Relaxed surfaces of SrYCuTe3 (Cmcm)

Miller indices refer to the conventional cell with roughly a = 4.3 Å, b = 14.6 Å, c = 11.4 Å. A slab's termination, or an adsorbate's site, needn't be the most stable one. Unless it was free, the lattice is the bulk crystal's, which may come from another functional.

A (010) slab (4 Cu, 4 Sr, 12 Te and 4 Y atoms), relaxed in r2SCAN+rVV10:
24
Lattice="4.3259 0 0 0 11.3042 0 0 0 29.6974" pbc="T T F"
Sr 0 2.826 8.478
Te 2.163 0.621 9.201
Te 2.163 5.031 9.201
Te 0 8.478 10.056
Cu 2.163 2.826 10.766
Y 0 5.83 11.304
Y 0 11.127 11.304
Cu 2.163 8.478 11.621
Te 0 2.826 12.242
Te 2.163 6.418 13.341
Te 2.163 10.538 13.341
Sr 2.163 2.826 14.803
Sr 0 8.478 14.894
Te 0 0.766 16.356
Te 0 4.886 16.356
Te 2.163 8.478 17.456
Cu 0 2.826 18.076
Y 2.163 0.177 18.393
Y 2.163 5.475 18.393
Cu 0 8.478 18.932
Te 2.163 2.826 19.642
Te 0 6.274 20.496
Te 0 10.683 20.496
Sr 2.163 8.478 21.22

A (011) slab (6 Cu, 6 Sr, 18 Te and 6 Y atoms), relaxed in r2SCAN+rVV10:
36
Lattice="4.3259 0 0 0 18.321 0 0 0 29.272" pbc="T T F"
Te 2.163 1.278 8.318
Cu 0 18.227 8.259
Te 0 15.652 8.372
Te 2.163 5.749 9.488
Y 2.163 16.973 9.976
Te 2.163 9.95 10.094
Sr 0 2.972 10.192
Y 0 7.767 10.233
Sr 0 12.436 10.514
Te 2.163 14.481 11.802
Te 0 18.149 11.968
Cu 2.163 5.798 12.097
Te 2.163 3.257 12.792
Cu 0 15.642 12.771
Te 0 7.055 13.1
Te 0 11.439 13.863
Sr 2.163 18.075 14.432
Y 0 4.371 14.636
Y 2.163 13.532 14.636
Sr 2.163 8.989 14.84
Te 0 15.625 15.409
Te 0 1.688 16.172
Te 2.163 5.486 16.48
Cu 0 11.422 16.501
Cu 2.163 2.945 17.175
Te 0 8.915 17.304
Te 2.163 12.583 17.47
Sr 0 14.628 18.758
Y 0 0.976 19.039
Sr 0 5.771 19.08
Te 2.163 17.114 19.178
Y 2.163 10.091 19.296
Te 2.163 2.994 19.784
Te 0 11.411 20.9
Te 2.163 7.465 20.954
Cu 0 8.837 21.013

A (130) slab (8 Cu, 8 Sr, 24 Te and 8 Y atoms), relaxed in r2SCAN+rVV10:
48
Lattice="9.6992 0 0 0 11.3042 0 0 0 27.6883" pbc="T T F"
Te 2.987 2.826 8.2
Cu 5.518 2.826 8.322
Sr 9.384 2.826 8.465
Te 6.851 0.711 8.649
Te 6.851 4.941 8.649
Y 3.962 0.101 9.243
Y 3.962 5.551 9.243
Te 1.012 6.366 9.226
Te 1.012 10.59 9.226
Te 4.752 8.478 9.566
Sr 8.154 8.478 9.819
Cu 2.175 8.478 10.307
Cu 2.805 2.826 10.846
Sr 6.587 2.826 11.418
Te 0.202 2.826 11.594
Te 3.966 0.795 12.097
Te 3.966 4.857 12.097
Y 0.988 5.681 12.209
Y 0.988 11.275 12.209
Te 7.744 6.387 12.458
Te 7.744 10.569 12.458
Sr 5.157 8.478 12.88
Te 1.864 8.478 12.965
Cu 8.966 8.478 13.452
Cu 9.572 2.826 14.236
Te 6.974 2.826 14.723
Sr 3.682 2.826 14.809
Te 1.095 0.735 15.23
Te 1.095 4.917 15.23
Y 7.851 0.029 15.479
Y 7.851 5.623 15.479
Te 4.873 6.447 15.591
Te 4.873 10.509 15.591
Te 8.637 8.478 16.094
Sr 2.252 8.478 16.27
Cu 6.033 8.478 16.843
Cu 6.664 2.826 17.382
Sr 0.685 2.826 17.87
Te 4.087 2.826 18.123
Y 4.877 5.753 18.446
Y 4.877 11.203 18.446
Te 7.826 0.714 18.463
Te 7.826 4.938 18.463
Te 1.988 6.363 19.039
Te 1.988 10.593 19.039
Sr 9.154 8.478 19.224
Cu 3.321 8.478 19.366
Te 5.851 8.478 19.489

A (001) slab (4 Cu, 4 Sr, 12 Te and 4 Y atoms), relaxed in r2SCAN+rVV10 with the first 10 atoms held:
24
Lattice="4.3259 0 0 0 14.4178 0 0 0 26.7042" pbc="T T F"
Te 2.163 2.037 11.271
Te 0 9.246 11.271
Cu 2.163 0.428 13.352
Sr 0 3.544 13.352
Te 2.163 6.076 13.352
Cu 0 7.637 13.352
Sr 2.163 10.753 13.352
Te 0 13.285 13.352
Te 2.163 2.037 15.434
Te 0 9.246 15.434
Te 2.163 8.301 7.428
Cu 0 7.173 8.195
Sr 0 10.548 8.358
Te 2.163 12.836 9.239
Te 0 5.146 9.716
Y 2.163 7.088 10.363
Y 0 0.021 10.656
Y 2.163 7.23 16.048
Y 0 14.297 16.341
Te 2.163 12.354 16.988
Te 0 5.627 17.466
Sr 2.163 3.339 18.346
Cu 2.163 14.382 18.509
Te 0 1.092 19.276
